Relaxed point defects in AgCuZnSiTe4 (I-4)

Each is one defect in a periodic cell, named by the atoms that it adds and removes. Nearby atoms may have rearranged, and its site needn't be the most stable one. Unless it was free, the lattice is the bulk crystal's, which may come from another functional.

Cu in place of one Zn atom (Ag16Cu17Si16Te64Zn15, charge -1), relaxed in r2SCAN+rVV10:
128
Lattice="12.076 12.076 0 -12.076 12.076 0 0 12.076 12.1759" pbc="T T T"
Cu -3.017 3.041 0.02
Ag -0.029 6.007 0.032
Cu 3.01 9.054 0.005
Cu 9.054 9.062 0.003
Ag -12.053 12.084 0.023
Ag 6.042 12.068 0.004
Cu -9.081 15.081 0.027
Ag -6.044 18.099 0.007
Te -4.402 7.575 1.536
Te 1.645 7.561 1.541
Te -7.677 10.545 1.542
Te -1.641 10.543 1.542
Te 4.395 10.547 1.542
Te -4.399 13.613 1.537
Te 1.643 13.607 1.535
Te 7.688 13.602 1.542
Te -7.692 16.591 1.549
Te -1.642 16.586 1.541
Te 4.398 16.582 1.541
Te -4.395 19.647 1.537
Te 1.642 19.649 1.535
Te -1.646 22.633 1.541
Te -1.609 4.458 1.586
Te -10.479 13.654 1.585
Cu 0.002 3.019 3.04
Si -2.999 6.01 3.004
Zn 0.009 9.043 3.044
Zn -6.031 9.063 3.034
Si -9.079 12.102 3.006
Si -3.02 12.074 3.039
Si 3.02 12.073 3.047
Zn -6.052 15.101 3.043
Zn 0.008 15.099 3.042
Zn 6.062 15.099 3.042
Si -3.018 18.116 3.046
Si 3.021 18.115 3.04
Zn 0.006 21.157 3.038
Si -9.087 18.089 3.083
Zn -6.035 21.134 3.053
Si -2.994 24.17 3.077
Te -1.492 7.408 4.532
Te -7.534 13.453 4.536
Te -1.489 13.459 4.541
Te 4.553 13.459 4.541
Te -10.639 16.699 4.504
Te 7.534 16.744 4.546
Te -7.526 19.498 4.543
Te -1.483 19.501 4.539
Te 4.552 19.495 4.54
Te -4.553 22.775 4.549
Te 1.492 22.789 4.543
Te -1.436 25.568 4.486
Te -4.55 10.706 4.553
Te 1.485 10.704 4.554
Te -4.553 16.743 4.552
Te 1.488 16.743 4.553
Ag -2.999 27.127 6.044
Cu 0.004 6.017 6.061
Ag -3.014 9.04 6.077
Cu -6.047 12.081 6.082
Cu -0.006 12.079 6.091
Cu 6.036 12.075 6.087
Ag -9.077 15.108 6.052
Ag -3.019 15.087 6.09
Ag 3.022 15.085 6.09
Cu -6.047 18.117 6.088
Cu -0.004 18.119 6.089
Cu 6.038 18.111 6.08
Ag -9.06 21.117 6.091
Ag -3.021 21.124 6.088
Ag 3.012 21.125 6.077
Cu -0.024 24.165 6.061
Te -1.377 10.586 7.626
Te -4.662 13.565 7.631
Te 1.378 13.567 7.634
Te -7.42 16.621 7.616
Te -1.375 16.629 7.63
Te 4.666 16.63 7.628
Te -10.709 19.593 7.617
Te -4.659 19.601 7.632
Te 1.38 19.606 7.634
Te 7.416 19.604 7.627
Te -7.417 22.668 7.627
Te -1.371 22.673 7.614
Te 4.66 22.666 7.622
Te -4.652 25.649 7.617
Te 1.377 25.644 7.613
Te -1.38 28.696 7.609
Zn -3.005 12.086 9.136
Si -6.037 15.102 9.131
Si 0.001 15.094 9.144
Zn -9.054 18.117 9.118
Zn -3.013 18.118 9.139
Zn 3.02 18.109 9.139
Si -12.066 21.128 9.13
Si -6.039 21.131 9.13
Si -0.01 21.133 9.131
Si 6.038 21.131 9.131
Zn -9.05 24.155 9.141
Zn -3.013 24.156 9.118
Zn 3.017 24.163 9.123
Si -6.04 27.156 9.132
Si -0.001 27.168 9.118
Zn -3.005 30.186 9.125
Te -4.505 16.474 10.635
Te 1.527 16.478 10.646
Te -7.577 19.759 10.633
Te -1.527 19.754 10.649
Te 4.506 19.761 10.644
Te -10.552 22.521 10.637
Te -4.506 22.517 10.624
Te 1.533 22.512 10.627
Te 7.57 22.516 10.63
Te -1.533 25.798 10.636
Te 4.508 25.798 10.638
Te -4.511 28.553 10.627
Te 1.53 28.551 10.623
Te -1.534 31.839 10.638
Te -1.534 13.727 10.653
Te -7.584 25.806 10.653
Cu -9.062 21.138 12.171
Cu -3.027 21.132 12.172
Ag -6.042 24.142 12.172
Ag -0.002 24.138 12.171
Cu -3.026 27.173 12.17
Cu 3.014 27.172 12.17
Ag 0 30.179 12.171
Ag 6.035 30.183 12.172

Cu in place of one Zn atom (Ag16Cu17Si16Te64Zn15, atomic moments summing to 0.8 μB), relaxed in r2SCAN+rVV10:
128
Lattice="12.076 12.076 0 -12.076 12.076 0 0 12.076 12.1759" pbc="T T T"
Cu -3.015 3.044 0.021
Ag -0.029 6.015 0.025
Cu -9.064 9.066 -0.001
Cu -3.027 9.057 0
Cu 3.011 9.058 0.004
Cu 9.053 9.066 0.002
Ag -12.054 12.09 0.02
Ag -0.002 12.068 0
Ag 6.042 12.076 0.004
Cu -9.083 15.082 0.026
Cu 3.013 15.1 0
Ag -6.043 18.103 0.007
Ag -0.001 18.11 0
Te -4.398 7.571 1.538
Te 1.643 7.565 1.537
Te -7.673 10.544 1.543
Te -1.639 10.544 1.543
Te 4.398 10.55 1.54
Te -4.398 13.613 1.537
Te 1.643 13.61 1.538
Te 7.691 13.608 1.545
Te -7.687 16.589 1.545
Te -1.641 16.587 1.541
Te 4.401 16.583 1.543
Te -4.394 19.651 1.537
Te 1.643 19.652 1.538
Te -1.64 22.634 1.539
Te -1.6 4.465 1.585
Te -10.478 13.658 1.587
Cu 0.006 3.026 3.04
Si -3.001 6.007 3.015
Zn 0.007 9.044 3.046
Zn -6.03 9.058 3.039
Si -9.082 12.092 3.009
Si -3.021 12.073 3.042
Si 3.019 12.072 3.048
Zn -6.048 15.097 3.044
Zn 0.006 15.099 3.044
Zn 6.058 15.097 3.047
Si -3.02 18.113 3.047
Si 3.02 18.111 3.043
Zn 0.003 21.15 3.041
Si -9.085 18.088 3.073
Zn -6.036 21.133 3.052
Si -2.995 24.163 3.075
Te -1.494 7.412 4.54
Te -7.543 13.46 4.539
Te -1.49 13.46 4.544
Te 4.551 13.459 4.545
Te -10.646 16.703 4.503
Te -7.532 19.497 4.545
Te -1.488 19.502 4.543
Te 4.548 19.497 4.546
Te 1.48 22.792 4.548
Te -1.44 25.578 4.484
Te -4.557 10.709 4.556
Te 1.482 10.704 4.555
Te -4.557 16.743 4.554
Te 1.484 16.744 4.555
Te 7.53 16.743 4.554
Te -4.557 22.777 4.552
Ag -3.018 9.045 6.079
Cu -6.052 12.086 6.082
Cu -0.006 12.08 6.091
Cu 6.036 12.078 6.089
Ag -9.078 15.12 6.056
Ag -3.019 15.092 6.088
Ag 3.02 15.088 6.089
Cu -12.067 18.097 6.065
Cu -6.046 18.121 6.089
Cu -0.004 18.122 6.089
Cu 6.036 18.114 6.084
Ag -9.059 21.126 6.091
Ag -3.017 21.132 6.089
Ag 3.01 21.132 6.077
Cu -0.029 24.177 6.066
Ag -2.998 27.131 6.053
Te -1.377 10.588 7.625
Te -4.66 13.568 7.627
Te 1.38 13.567 7.633
Te -7.419 16.627 7.618
Te -1.372 16.63 7.627
Te 4.666 16.628 7.627
Te -10.702 19.595 7.618
Te -4.654 19.604 7.629
Te 1.383 19.607 7.632
Te 7.418 19.605 7.628
Te -7.413 22.668 7.627
Te -1.37 22.679 7.619
Te 4.66 22.67 7.622
Te -4.649 25.647 7.621
Te 1.379 25.651 7.614
Te -1.379 28.7 7.612
Zn -3.007 12.081 9.134
Si 0.002 15.093 9.142
Zn -9.056 18.115 9.126
Zn -3.009 18.118 9.134
Zn 3.023 18.108 9.137
Si -6.039 21.126 9.133
Si -0.006 21.131 9.131
Si 6.037 21.128 9.132
Zn -9.05 24.153 9.14
Zn -3.015 24.154 9.126
Zn 3.017 24.159 9.124
Si -6.04 27.154 9.134
Si -0.003 27.167 9.125
Si 6.037 27.168 9.132
Zn -3.008 30.183 9.128
Si 0.004 33.201 9.131
Te -4.505 16.481 10.636
Te 1.526 16.482 10.646
Te -7.581 19.76 10.639
Te -1.532 19.758 10.648
Te 4.503 19.762 10.644
Te -10.555 22.522 10.637
Te -4.509 22.516 10.631
Te 1.531 22.517 10.63
Te 7.567 22.521 10.632
Te -1.536 25.8 10.641
Te 4.502 25.8 10.642
Te -4.513 28.554 10.63
Te 1.526 28.554 10.631
Te -1.539 31.838 10.64
Te -1.537 13.729 10.652
Te -7.586 25.804 10.654
Ag -6.042 24.145 12.174
Cu -3.026 27.176 12.174
Ag 6.036 30.187 12.174

Cu in place of one Zn atom (Ag6Cu7Si6Te24Zn5, atomic moments summing to 0.7 μB), relaxed in HSE06:
48
Lattice="3.019 -9.057 -6.088 3.019 9.057 -6.088 9.057 -3.019 6.088" pbc="T T T"
Zn 6.025 -3.004 -9.146
Te 7.521 -1.356 -7.651
Te 4.591 1.408 -7.706
Te 4.546 -4.665 -7.636
Cu 6.029 -6.058 -6.073
Ag 9.031 -3.023 -6.105
Cu 6 0.016 -6.097
Cu 6.043 6.015 -6.092
Te 4.635 -7.516 -4.516
Te 7.387 -4.53 -4.523
Te 13.427 -4.515 -4.539
Te 4.662 -1.519 -4.534
Te 10.701 -1.518 -4.546
Te 7.393 1.516 -4.545
Te 4.647 4.513 -4.544
Si 6.01 -9.028 -3.065
Cu 3.026 -6.031 -3.07
Zn 9.061 0 -3.063
Zn 9.065 -6.011 -3.04
Si 6.029 -3.014 -3.025
Si 12.09 -2.989 -3.024
Zn 3.042 0.007 -3.049
Si 6.042 3.03 -3.049
Te 10.554 -10.426 -1.552
Te 7.556 -7.679 -1.559
Te 4.461 -4.413 -1.621
Te 1.532 -1.66 -1.562
Te 10.559 1.643 -1.563
Te 4.531 1.662 -1.552
Te 7.559 4.397 -1.553
Te 10.574 -4.38 -1.547
Te 7.564 -1.642 -1.549
Cu 9.055 -9.035 0.01
Ag 12.051 -6.061 0.009
Ag 6.006 -6.013 -0.045
Cu 9.051 -3.027 0.002
Ag 12.075 -0.052 -0.037
Ag 0.022 -0.001 -0.004
Ag 6.028 -0.014 -0.002
Cu 9.056 3.014 0
Te 7.675 -4.538 1.545
Te 10.443 -7.583 1.584
Te 4.366 -1.513 1.556
Te 10.414 -1.519 1.566
Te 7.677 1.509 1.556
Si 9.065 -6.062 3.015
Zn 6.044 -3.012 3.031
Si 9.062 0.015 3.045

Cu in place of one Zn atom (Ag6Cu7Si6Te24Zn5, charge -1), relaxed in HSE06:
48
Lattice="3.019 -9.057 -6.088 3.019 9.057 -6.088 9.057 -3.019 6.088" pbc="T T T"
Zn 6.044 -3.004 -9.137
Te 7.552 -1.357 -7.654
Te 4.583 1.4 -7.685
Te 4.547 -4.66 -7.632
Ag 3.035 -9.054 -6.077
Cu 6.033 -6.059 -6.071
Ag 9.038 -3.03 -6.095
Cu 6.015 -0.002 -6.102
Cu 6.042 6.013 -6.104
Te 4.642 -7.518 -4.505
Te 7.393 -4.529 -4.518
Te 13.429 -4.524 -4.526
Te 4.674 -1.519 -4.531
Te 10.709 -1.522 -4.537
Te 7.401 1.505 -4.539
Te 4.654 4.516 -4.544
Si 6.027 -9.029 -3.081
Cu 3.032 -6.04 -3.055
Zn 9.074 0.006 -3.052
Si 6.045 3.026 -3.055
Zn 9.053 -6.028 -3.029
Si 6.021 -3.029 -3.009
Si 12.1 -2.99 -3.011
Zn 3.035 -0.013 -3.038
Te 7.557 -7.695 -1.557
Te 4.484 -4.411 -1.602
Te 10.572 -4.386 -1.551
Te 1.514 -1.652 -1.554
Te 7.569 -1.641 -1.555
Te 4.534 1.661 -1.557
Te 10.569 1.663 -1.564
Te 7.561 4.392 -1.554
Te 10.566 -10.416 -1.55
Cu 9.06 -9.039 0.019
Ag 12.041 -6.062 0.026
Ag 6.014 -6.022 -0.04
Cu 9.053 -3.027 0.005
Ag 6.027 -0.02 0.001
Ag 12.071 -0.046 -0.04
Cu 9.054 3.011 0.004
Te 7.674 -4.537 1.547
Te 10.443 -7.59 1.606
Te 4.374 -1.527 1.557
Te 10.423 -1.517 1.569
Te 7.682 1.504 1.561
Si 9.079 -6.047 3.011
Zn 6.054 -3.006 3.036
Si 9.067 0.008 3.053

Cu in place of one Zn atom (Ag6Cu7Si6Te24Zn5, charge +1), relaxed in HSE06:
48
Lattice="3.019 -9.057 -6.088 3.019 9.057 -6.088 9.057 -3.019 6.088" pbc="T T T"
Zn 6.036 -3.009 -9.142
Te 4.609 1.415 -7.718
Te 4.557 -4.675 -7.633
Te 7.513 -1.36 -7.633
Cu 6.03 -6.062 -6.061
Ag 9.046 -3.027 -6.102
Cu 5.992 0.024 -6.088
Ag 3.038 2.969 -6.111
Cu 6.061 6.013 -6.076
Te 4.634 -7.521 -4.513
Te 7.398 -4.537 -4.522
Te 13.444 -4.514 -4.536
Te 4.667 -1.532 -4.524
Te 10.711 -1.519 -4.55
Te 7.394 1.519 -4.545
Te 4.664 4.512 -4.538
Cu 3.049 -6.009 -3.066
Zn 9.064 -0.009 -3.071
Si 6.015 -9.027 -3.047
Zn 9.078 -6.014 -3.043
Si 6.042 -3.024 -3.021
Si 12.096 -2.994 -3.029
Zn 3.05 0.007 -3.046
Si 6.05 3.026 -3.038
Te 7.571 -7.676 -1.552
Te 4.469 -4.424 -1.609
Te 1.555 -1.67 -1.55
Te 10.562 1.626 -1.561
Te 10.556 -10.44 -1.549
Te 10.577 -4.384 -1.536
Te 7.572 -1.647 -1.541
Te 4.533 1.657 -1.54
Te 7.576 4.392 -1.546
Cu 9.069 -9.037 0.008
Ag 12.068 -6.066 0.004
Ag 6.026 -6.016 -0.031
Cu 9.055 -3.029 0.01
Ag 0.04 -0.009 -0.013
Ag 6.04 -0.013 0.002
Cu 9.075 3.011 0.009
Te 10.454 -7.586 1.576
Te 7.695 -4.551 1.556
Te 4.375 -1.508 1.566
Te 10.421 -1.525 1.57
Te 7.688 1.505 1.56
Si 9.083 -6.073 3.031
Zn 6.054 -3.021 3.033
Si 9.066 0.006 3.048

One interstitial Ag atom (Ag7Cu6Si6Te24Zn6, charge -1, atomic moments summing to 1.2 μB), relaxed in r2SCAN+rVV10:
49
Lattice="3.019 -9.057 -6.088 3.019 9.057 -6.088 9.057 -3.019 6.088" pbc="T T T"
Si 9.017 0.009 -9.161
Zn 6.019 -3.042 -9.098
Te 4.55 1.402 -7.66
Te 4.578 -4.668 -7.625
Te 7.454 -1.383 -7.626
Cu 6.005 5.892 -6.211
Cu 6.065 -6.019 -6.097
Ag 3.033 -3.042 -6.109
Ag 9.012 -2.98 -6.077
Cu 5.974 -0.009 -6.099
Ag 8.944 3.153 -5.897
Ag 3.206 8.829 -5.837
Te 10.696 -1.464 -4.576
Te 4.632 4.544 -4.557
Te 4.634 -7.427 -4.549
Te 13.395 -4.595 -4.507
Te 7.43 -4.548 -4.528
Te 4.626 -1.488 -4.533
Te 7.355 1.462 -4.539
Ag 9.154 -9.076 -3.104
Zn 2.965 -6.025 -3.119
Si 6.046 -2.998 -3.064
Si 12.051 -2.991 -3.05
Zn 9.038 -0.016 -3.058
Zn 9.039 -5.972 -3.012
Zn 3.046 -0.014 -3.036
Si 5.998 3.013 -3.044
Te 4.525 -4.461 -1.624
Te 1.55 -1.68 -1.571
Te 10.54 1.647 -1.59
Te 7.508 4.467 -1.592
Te 10.559 -4.372 -1.518
Te 7.566 -1.608 -1.519
Te 4.511 1.619 -1.515
Te 10.681 -10.665 -1.374
Te 7.485 -7.553 -1.417
Cu 9.102 3.154 -0.196
Cu 9.08 -9.098 -0.137
Cu 9.094 -2.964 -0.018
Ag 12.057 0.007 -0.036
Ag 6.062 0.024 0.112
Te 10.422 -7.593 1.485
Te 7.706 -4.429 1.539
Te 4.375 -1.7 1.482
Te 10.535 -1.582 1.548
Te 7.7 1.784 1.48
Si 9.062 -6.043 2.971
Zn 6.071 -3.026 3.043
Si 9.062 -0.03 3.007

One interstitial Ag atom (Ag7Cu6Si6Te24Zn6, charge -3), loosely relaxed in r2SCAN+rVV10:
49
Lattice="3.019 -9.057 -6.088 3.019 9.057 -6.088 9.057 -3.019 6.088" pbc="T T T"
Ag 6.227 -0.171 -11.913
Zn 5.983 -3.045 -9.041
Te 4.527 -4.717 -7.695
Te 4.554 1.4 -7.672
Te 7.44 -1.389 -7.626
Cu 6.03 5.865 -6.206
Cu 6.052 -5.98 -6.118
Ag 3.075 -3.063 -6.125
Ag 9.017 -2.97 -6.09
Cu 5.964 -0.019 -6.097
Ag 8.945 3.178 -5.871
Te 4.6 -7.34 -4.553
Te 10.508 -7.09 -4.642
Te 10.701 -1.455 -4.577
Te 7.482 -4.577 -4.531
Te 13.409 -4.591 -4.51
Te 4.601 -1.467 -4.512
Te 7.355 1.458 -4.542
Te 4.628 4.565 -4.537
Si 6.042 -9.084 -3.186
Ag 9.111 -9.042 -3.13
Zn 2.968 -6.012 -3.108
Si 6.059 -3.011 -3.117
Si 12.047 -3.001 -3.053
Zn 9.041 -0.02 -3.056
Zn 3.046 -0.075 -2.984
Si 5.977 2.997 -3.043
Zn 9.13 6.027 -2.969
Zn 8.972 -5.947 -2.899
Te 4.542 -4.469 -1.64
Te 10.52 1.633 -1.561
Te 7.502 4.456 -1.607
Te 10.575 -4.373 -1.497
Te 1.536 -1.708 -1.518
Te 7.593 -1.619 -1.537
Te 4.484 1.612 -1.51
Te 10.658 -10.643 -1.365
Te 7.482 -7.547 -1.366
Cu 9.085 3.155 -0.174
Cu 9.101 -9.067 -0.091
Cu 9.118 -2.956 -0.001
Ag 12.077 0.004 -0.02
Ag 6.083 0.031 0.074
Te 4.569 -1.849 1.413
Te 10.458 -7.585 1.515
Te 7.695 -4.388 1.566
Te 10.653 -1.681 1.553
Si 8.984 -0.053 2.815
Si 9.05 -6.045 2.967

One interstitial Ag atom (Ag7Cu6Si6Te24Zn6, charge -2, atomic moments summing to 0.6 μB), loosely relaxed in r2SCAN+rVV10:
49
Lattice="3.019 -9.057 -6.088 3.019 9.057 -6.088 9.057 -3.019 6.088" pbc="T T T"
Si 9.016 0.005 -9.163
Zn 5.987 -3.067 -9.076
Te 4.556 1.401 -7.67
Te 4.573 -4.704 -7.634
Te 7.449 -1.389 -7.63
Cu 6.014 5.902 -6.204
Cu 6.087 -6.012 -6.104
Ag 3.06 -3.048 -6.125
Ag 9.019 -2.97 -6.076
Cu 5.979 -0.005 -6.101
Ag 8.959 3.155 -5.898
Ag 3.241 8.826 -5.818
Te 10.688 -1.454 -4.556
Te 4.626 4.56 -4.552
Te 4.65 -7.411 -4.549
Te 7.459 -4.559 -4.526
Te 13.406 -4.597 -4.502
Te 4.619 -1.47 -4.53
Te 7.361 1.466 -4.536
Ag 9.193 -9.065 -3.09
Zn 2.965 -6.024 -3.124
Si 6.053 -2.999 -3.089
Zn 9.032 -5.968 -3.01
Si 12.046 -3.003 -3.049
Zn 3.052 -0.024 -3.042
Zn 9.027 -0.021 -3.041
Si 5.98 3.007 -3.047
Te 4.524 -4.458 -1.622
Te 1.554 -1.685 -1.575
Te 10.513 1.653 -1.567
Te 7.49 4.485 -1.625
Te 10.557 -4.387 -1.515
Te 7.565 -1.613 -1.503
Te 4.508 1.604 -1.518
Te 7.488 -7.557 -1.42
Te 10.605 -10.75 -1.309
Cu 9.081 3.195 -0.207
Cu 9.075 -9.094 -0.122
Cu 9.122 -2.957 -0.014
Ag 12.069 0.016 -0.047
Ag 6.078 0.04 0.118
Te 7.642 1.875 1.447
Te 10.427 -7.587 1.481
Te 7.715 -4.417 1.54
Te 4.385 -1.684 1.476
Te 10.603 -1.616 1.54
Si 9.048 -6.052 2.979
Zn 6.065 -3.023 3.039
Si 9.008 -0.074 2.954

One interstitial Ag atom (Ag17Cu16Si16Te64Zn16, charge +1), relaxed in r2SCAN+rVV10:
129
Lattice="12.076 12.076 0 -12.076 12.076 0 0 12.076 12.1759" pbc="T T T"
Ag -0.008 6.022 0.004
Cu -3.027 9.048 0.008
Cu 2.97 9.099 0.026
Ag -0.035 12.091 0.018
Ag 6.034 12.069 0.002
Cu -3.062 15.144 0.033
Cu 3.017 15.097 0.01
Cu 9.047 15.093 0.005
Ag 6.034 18.102 0.001
Te -1.65 4.507 1.544
Te -4.402 7.565 1.541
Te 1.633 7.568 1.54
Te -1.635 10.525 1.548
Te 4.393 10.554 1.546
Te -4.418 13.522 1.531
Te -10.456 13.599 1.543
Te 1.65 13.6 1.538
Te 7.674 13.609 1.54
Te -7.739 16.55 1.542
Te 4.395 16.587 1.549
Te 1.64 19.651 1.545
Te -1.649 22.616 1.547
Te -7.691 10.533 1.557
Ag -4.693 16.615 1.588
Te -1.581 16.614 1.583
Te -4.376 19.664 1.559
Si 9.048 12.075 3.045
Zn 6.04 15.098 3.048
Zn 12.06 15.097 3.046
Si 3.015 18.109 3.05
Si 9.052 18.11 3.048
Zn 6.041 21.12 3.049
Zn 0.023 21.157 3.042
Si 2.994 24.134 3.045
Si 2.998 6.052 3.062
Zn 0.007 9.05 3.058
Zn 6.011 9.076 3.061
Si -2.994 12.031 3.073
Si 3.019 12.072 3.057
Zn -6.142 14.935 3.089
Zn 0.044 15.057 3.079
Si -2.945 18.17 3.12
Te -1.492 7.415 4.548
Te 4.549 13.458 4.549
Te -7.527 19.487 4.549
Te -1.5 25.531 4.548
Te -4.562 10.693 4.563
Te 1.486 10.697 4.558
Te -7.585 13.418 4.619
Te -1.487 13.444 4.554
Te -10.604 16.741 4.553
Te 1.482 16.744 4.567
Te 7.518 16.742 4.557
Te -4.529 16.752 4.586
Te 4.541 19.493 4.551
Te -1.439 19.56 4.609
Te -4.558 22.774 4.554
Te 1.473 22.787 4.574
Cu -0.001 12.065 6.095
Cu 6.028 12.072 6.088
Ag -3.009 15.059 6.109
Ag 3.013 15.077 6.089
Ag 9.047 15.086 6.087
Cu -6.053 18.113 6.1
Cu 0.007 18.113 6.116
Cu 6.027 18.114 6.086
Cu 12.066 18.115 6.091
Ag -9.059 21.118 6.09
Ag 3.014 21.122 6.088
Ag 9.061 21.121 6.089
Ag -3.035 21.151 6.125
Cu 6.039 24.132 6.114
Cu -0.025 24.16 6.105
Ag 2.98 27.181 6.125
Te -1.377 10.585 7.629
Te -4.663 13.558 7.641
Te 1.374 13.562 7.629
Te -7.417 16.623 7.633
Te -1.384 16.629 7.63
Te 4.646 16.635 7.62
Te -10.698 19.599 7.63
Te -4.663 19.595 7.635
Te 1.373 19.619 7.645
Te 7.402 19.612 7.623
Te -7.416 22.661 7.624
Te 4.642 22.668 7.64
Te -4.669 25.642 7.627
Te -1.385 28.704 7.624
Te -1.396 22.693 7.659
Te 1.351 25.645 7.655
Zn -3.007 12.075 9.136
Zn 3.01 12.063 9.12
Si -0.011 15.083 9.13
Si 6.005 15.08 9.109
Zn -9.05 18.121 9.133
Zn -3.02 18.111 9.144
Zn 2.999 18.104 9.127
Zn 9.087 18.163 9.097
Si -12.068 21.133 9.128
Si -6.045 21.125 9.131
Si -0.017 21.141 9.147
Si 6.038 21.144 9.13
Si 6.037 27.166 9.141
Zn -3.041 24.175 9.162
Zn 3.009 24.165 9.152
Si -0.014 27.186 9.152
Te -1.54 13.721 10.645
Te -4.512 16.472 10.639
Te 1.513 16.472 10.628
Te -7.572 19.757 10.643
Te -1.539 19.755 10.649
Te 4.426 19.826 10.615
Te -10.545 22.51 10.634
Te -4.509 22.497 10.634
Te 1.496 22.542 10.647
Te 7.562 22.519 10.634
Te -7.586 25.79 10.629
Te 4.502 25.801 10.649
Te -4.523 28.584 10.574
Te 1.54 28.551 10.635
Te -1.531 31.844 10.637
Te -1.562 25.831 10.673
Cu 2.976 15.059 12.148
Ag 5.924 18.182 12.073
Ag -6.089 24.097 12.133
Cu 9.052 21.141 12.164
Ag 12.063 24.129 12.166
Ag 0.021 30.199 12.151
Cu 3.012 33.204 12.173

One interstitial Ag atom (Ag17Cu16Si16Te64Zn16, atomic moments summing to 0.6 μB), relaxed in r2SCAN+rVV10:
129
Lattice="12.076 12.076 0 -12.076 12.076 0 0 12.076 12.1759" pbc="T T T"
Ag -0.007 6.025 0.002
Cu -3.023 9.046 0.005
Cu 2.97 9.099 0.024
Ag -0.033 12.088 0.017
Ag 6.035 12.066 0.002
Cu -3.051 15.143 0.028
Cu 3.015 15.097 0.01
Cu 9.05 15.094 0.004
Ag 6.035 18.101 0
Cu 3.016 21.131 0
Te -1.643 4.505 1.543
Te -4.404 7.57 1.538
Te 1.618 7.585 1.536
Te -1.618 10.507 1.544
Te 4.398 10.548 1.545
Te -4.419 13.545 1.538
Te -10.454 13.606 1.536
Te 1.642 13.606 1.538
Te 7.673 13.612 1.538
Te -7.716 16.551 1.541
Te 4.399 16.584 1.547
Te -4.395 19.681 1.546
Te 1.638 19.654 1.541
Te -1.647 22.612 1.544
Te -7.683 10.535 1.554
Ag -4.657 16.624 1.586
Te -1.565 16.597 1.579
Zn -0.004 3.023 3.045
Si -3.019 6.038 3.045
Zn -6.03 9.052 3.049
Si 9.052 12.075 3.045
Zn 6.044 15.099 3.046
Si 3.019 18.113 3.05
Zn 0.025 21.158 3.044
Si 2.997 6.055 3.052
Zn 0.014 9.055 3.052
Zn 6.012 9.068 3.052
Si -2.987 12.027 3.064
Si 3.022 12.074 3.051
Zn -6.124 14.965 3.091
Zn 0.038 15.058 3.078
Si -2.938 18.179 3.133
Si 2.998 24.138 3.05
Te -1.481 7.418 4.547
Te 4.558 13.461 4.548
Te -7.518 19.492 4.549
Te 4.553 19.499 4.548
Te -4.558 22.769 4.549
Te -1.488 25.535 4.547
Te -4.559 10.684 4.567
Te 1.491 10.694 4.558
Te -7.559 13.428 4.604
Te -1.47 13.442 4.556
Te -10.604 16.735 4.556
Te -4.549 16.718 4.587
Te 1.485 16.74 4.564
Te 7.524 16.74 4.555
Te -1.4 19.587 4.624
Te 1.471 22.776 4.569
Cu 0.008 12.064 6.097
Cu 6.033 12.068 6.085
Ag -3.002 15.05 6.1
Ag 3.016 15.075 6.088
Cu -6.051 18.106 6.091
Cu 0.019 18.112 6.117
Cu 6.032 18.114 6.084
Cu 12.072 18.115 6.09
Ag -9.052 21.117 6.086
Ag -3.034 21.149 6.121
Ag 3.016 21.121 6.087
Ag 9.068 21.118 6.089
Cu 6.044 24.135 6.109
Cu -0.018 24.155 6.101
Ag -3.022 27.161 6.087
Ag 2.995 27.175 6.113
Te -1.372 10.586 7.628
Te -4.661 13.56 7.64
Te 1.379 13.562 7.634
Te -7.416 16.626 7.636
Te -1.379 16.626 7.624
Te 4.648 16.636 7.618
Te -10.694 19.601 7.629
Te -4.66 19.591 7.629
Te 1.38 19.618 7.648
Te 7.404 19.614 7.621
Te -7.41 22.659 7.626
Te 4.644 22.672 7.634
Te -4.666 25.64 7.623
Te 1.36 25.645 7.645
Te -1.378 28.704 7.623
Te -1.394 22.693 7.657
Zn -3.005 12.08 9.131
Zn 3.021 12.066 9.121
Si -0.006 15.087 9.131
Si 6.014 15.085 9.107
Zn -9.046 18.12 9.132
Zn -3.014 18.111 9.134
Zn 3.003 18.107 9.129
Zn 9.088 18.162 9.092
Si -12.065 21.134 9.13
Si -6.035 21.123 9.132
Si -0.013 21.142 9.144
Si 6.038 21.148 9.127
Zn 3.013 24.165 9.146
Si -0.009 27.181 9.147
Si 6.039 27.167 9.139
Zn -3.034 24.173 9.158
Te -1.535 13.722 10.645
Te -4.508 16.473 10.637
Te 1.519 16.474 10.632
Te -7.57 19.76 10.643
Te -1.538 19.754 10.642
Te 4.43 19.826 10.613
Te -10.541 22.513 10.633
Te -4.505 22.502 10.637
Te 1.502 22.545 10.641
Te 7.567 22.525 10.626
Te -7.579 25.796 10.628
Te 4.503 25.801 10.65
Te -4.513 28.588 10.567
Te 1.542 28.552 10.631
Te -1.531 31.845 10.637
Te -1.559 25.827 10.667
Ag 5.938 18.187 12.073
Ag -6.077 24.112 12.141
Cu 2.99 15.068 12.152
Cu 9.049 21.142 12.161
Ag 0.018 30.197 12.151
Ag -0.01 36.206 12.17
